Relaxed structures: R-3m KSmS2(0001) on P63/mmc MoTe2(0001)

6 cells of KSmS2(0001) on 8 of MoTe2(0001), with [10-10] along [11-20]; the film is strained by −0.5% and −0.5% in the plane and +0.4% along its normal. The learned potential PET-MAD placed the film on the substrate, for up to three pairs of terminations. DFT then relaxed up to 6 Å on each side of the interface, with the rest of the substrate held and the rest of the film rigid, and the same atoms of each slab alone.

The interface (18 K, 32 Mo, 36 S, 18 Sm and 64 Te atoms), relaxed in r2SCAN+rVV10:
168
Lattice="7.0916 0 0 0 12.2831 0 0 0 64" pbc="T T F"
Te 1.768 1.024 7.487
Te 5.314 1.024 7.487
Te 3.541 4.094 7.487
Te 7.087 4.094 7.487
Te 1.768 7.165 7.487
Te 5.314 7.165 7.487
Te 3.541 10.236 7.487
Te 7.087 10.236 7.487
Mo 3.539 2.048 9.277
Mo 7.085 2.048 9.277
Mo 1.766 5.119 9.277
Mo 5.312 5.119 9.277
Mo 3.539 8.19 9.277
Mo 7.085 8.19 9.277
Mo 1.766 11.26 9.277
Mo 5.312 11.26 9.277
Te 1.767 1.024 11.07
Te 5.313 1.024 11.07
Te 3.54 4.094 11.07
Te 7.086 4.094 11.07
Te 1.767 7.165 11.07
Te 5.313 7.165 11.07
Te 3.54 10.236 11.07
Te 7.086 10.236 11.07
Te 0 2.047 14.548
Te 3.546 2.047 14.548
Te 1.773 5.118 14.548
Te 5.319 5.118 14.548
Te 0 8.189 14.548
Te 3.546 8.189 14.548
Te 1.773 11.259 14.548
Te 5.319 11.259 14.548
Mo 1.773 1.024 16.344
Mo 5.319 1.024 16.344
Mo 0 4.094 16.344
Mo 3.546 4.094 16.344
Mo 1.773 7.165 16.344
Mo 5.319 7.165 16.344
Mo 0 10.236 16.344
Mo 3.546 10.236 16.344
Te 0 2.047 18.139
Te 3.546 2.047 18.139
Te 1.773 5.118 18.139
Te 5.319 5.118 18.139
Te 0 8.189 18.139
Te 3.546 8.189 18.139
Te 1.773 11.259 18.139
Te 5.319 11.259 18.139
Te 1.773 1.024 21.668
Te 5.319 1.024 21.668
Te 0 4.094 21.668
Te 3.546 4.094 21.668
Te 1.773 7.165 21.668
Te 5.319 7.165 21.668
Te 0 10.236 21.668
Te 3.546 10.236 21.668
Mo 0 2.047 23.463
Mo 3.546 2.047 23.463
Mo 1.773 5.118 23.463
Mo 5.319 5.118 23.463
Mo 0 8.189 23.463
Mo 3.546 8.189 23.463
Mo 1.773 11.259 23.463
Mo 5.319 11.259 23.463
Te 1.773 1.024 25.259
Te 5.319 1.024 25.259
Te 0 4.094 25.259
Te 3.546 4.094 25.259
Te 1.773 7.165 25.259
Te 5.319 7.165 25.259
Te 0 10.236 25.259
Te 3.546 10.236 25.259
Te 3.559 2.021 28.701
Te 7.086 2.02 28.714
Te 1.79 5.098 28.726
Te 5.325 5.109 28.705
Te 0.004 8.164 28.74
Te 3.561 8.164 28.729
Te 1.786 11.228 28.738
Te 5.327 11.222 28.717
Mo 1.79 1.022 30.5
Mo 5.307 0.979 30.51
Mo 3.584 4.056 30.506
Mo 7.078 4.079 30.498
Mo 5.317 7.13 30.534
Mo 1.793 7.153 30.523
Mo 3.577 10.201 30.53
Mo 7.085 10.216 30.528
Te 3.558 2.023 32.309
Te 7.078 2.026 32.264
Te 1.793 5.069 32.259
Te 5.33 5.085 32.326
Te 0.009 8.159 32.312
Te 3.556 8.161 32.336
Te 5.328 11.238 32.337
Te 1.791 11.259 32.277
K 1.294 1.869 35.48
K 1.157 6.028 35.508
K 1.162 10.032 35.491
S 5.978 1.88 37.323
S 2.393 3.944 37.311
S 2.384 8.027 37.34
S 2.395 12.099 37.317
S 5.95 5.986 37.364
S 5.954 10.062 37.361
Sm 3.617 1.881 38.795
Sm 3.602 5.976 38.822
Sm 3.605 10.069 38.824
Sm 0.023 3.925 38.854
Sm 0.017 8.024 38.887
Sm 0.024 12.119 38.856
S 1.248 1.882 40.365
S 4.752 3.92 40.364
S 1.236 5.968 40.384
S 4.745 8.022 40.385
S 1.237 10.076 40.386
S 4.753 12.126 40.365
K 5.95 1.881 42.493
K 2.404 3.928 42.493
K 5.95 5.976 42.493
K 2.404 8.023 42.493
K 5.95 10.07 42.493
K 2.404 12.117 42.493
S 3.586 1.881 44.626
S 0.04 3.928 44.626
S 3.586 5.976 44.626
S 0.04 8.023 44.626
S 3.586 10.07 44.626
S 0.04 12.117 44.626
Sm 1.222 1.881 46.149
Sm 4.768 3.928 46.149
Sm 1.222 5.976 46.149
Sm 4.768 8.023 46.149
Sm 1.222 10.07 46.149
Sm 4.768 12.117 46.149
S 5.95 1.881 47.673
S 2.404 3.928 47.673
S 5.95 5.976 47.673
S 2.404 8.023 47.673
S 5.95 10.07 47.673
S 2.404 12.117 47.673
K 3.586 1.881 49.806
K 0.04 3.928 49.806
K 3.586 5.976 49.806
K 0.04 8.023 49.806
K 3.586 10.07 49.806
K 0.04 12.117 49.806
S 1.2 1.882 51.928
S 4.787 3.929 51.926
S 1.2 5.976 51.928
S 4.787 8.023 51.926
S 1.2 10.071 51.928
S 4.787 12.117 51.926
Sm 5.925 1.878 53.42
Sm 2.426 3.925 53.359
Sm 5.925 5.972 53.42
Sm 2.426 8.019 53.359
Sm 5.925 10.066 53.42
Sm 2.426 12.113 53.359
S 3.573 1.882 54.823
S 3.573 5.976 54.823
S 3.573 10.07 54.823
S 0.057 3.927 54.867
S 0.057 8.021 54.867
S 0.057 12.116 54.867
K 1.251 1.878 56.683
K 1.251 5.972 56.683
K 1.251 10.066 56.683

The strained slab of R-3m KSmS2(0001) alone (18 K, 36 S and 18 Sm atoms), relaxed in r2SCAN+rVV10:
72
Lattice="7.0916 0 0 0 12.2831 0 0 0 34.56" pbc="T T F"
K 1.191 1.879 6.652
K 1.191 5.973 6.652
K 1.191 10.067 6.652
S 2.389 3.926 8.431
S 2.389 8.02 8.431
S 2.389 12.114 8.43
S 5.963 1.879 8.477
S 5.963 5.973 8.477
S 5.963 10.067 8.477
Sm 3.611 1.878 9.947
Sm 3.611 5.973 9.947
Sm 3.611 10.067 9.947
Sm 0.02 3.925 10.006
Sm 0.02 8.02 10.005
Sm 0.02 12.114 10.005
S 1.246 1.878 11.501
S 4.747 3.925 11.494
S 1.246 5.973 11.501
S 4.747 8.02 11.494
S 1.246 10.067 11.501
S 4.747 12.114 11.494
K 5.952 1.879 13.619
K 2.406 3.926 13.619
K 5.952 5.973 13.619
K 2.406 8.02 13.619
K 5.952 10.067 13.619
K 2.406 12.114 13.619
S 3.588 1.879 15.752
S 0.042 3.926 15.752
S 3.588 5.973 15.752
S 0.042 8.02 15.752
S 3.588 10.067 15.752
S 0.042 12.114 15.752
Sm 1.224 1.879 17.276
Sm 4.77 3.926 17.276
Sm 1.224 5.973 17.276
Sm 4.77 8.02 17.276
Sm 1.224 10.067 17.276
Sm 4.77 12.114 17.276
S 5.952 1.879 18.799
S 2.406 3.926 18.799
S 5.952 5.973 18.799
S 2.406 8.02 18.799
S 5.952 10.067 18.799
S 2.406 12.114 18.799
K 3.588 1.879 20.932
K 0.042 3.926 20.932
K 3.588 5.973 20.932
K 0.042 8.02 20.932
K 3.588 10.067 20.932
K 0.042 12.114 20.932
S 1.202 1.88 23.055
S 4.789 3.926 23.053
S 1.202 5.974 23.055
S 4.789 8.02 23.053
S 1.202 10.068 23.055
S 4.789 12.115 23.053
Sm 5.927 1.875 24.546
Sm 2.429 3.922 24.486
Sm 5.927 5.969 24.546
Sm 2.429 8.016 24.486
Sm 5.927 10.064 24.546
Sm 2.429 12.111 24.486
S 3.575 1.879 25.949
S 3.575 5.973 25.949
S 3.575 10.068 25.949
S 0.059 3.924 25.993
S 0.059 8.019 25.993
S 0.059 12.113 25.993
K 1.253 1.875 27.81
K 1.253 5.969 27.81
K 1.253 10.064 27.81
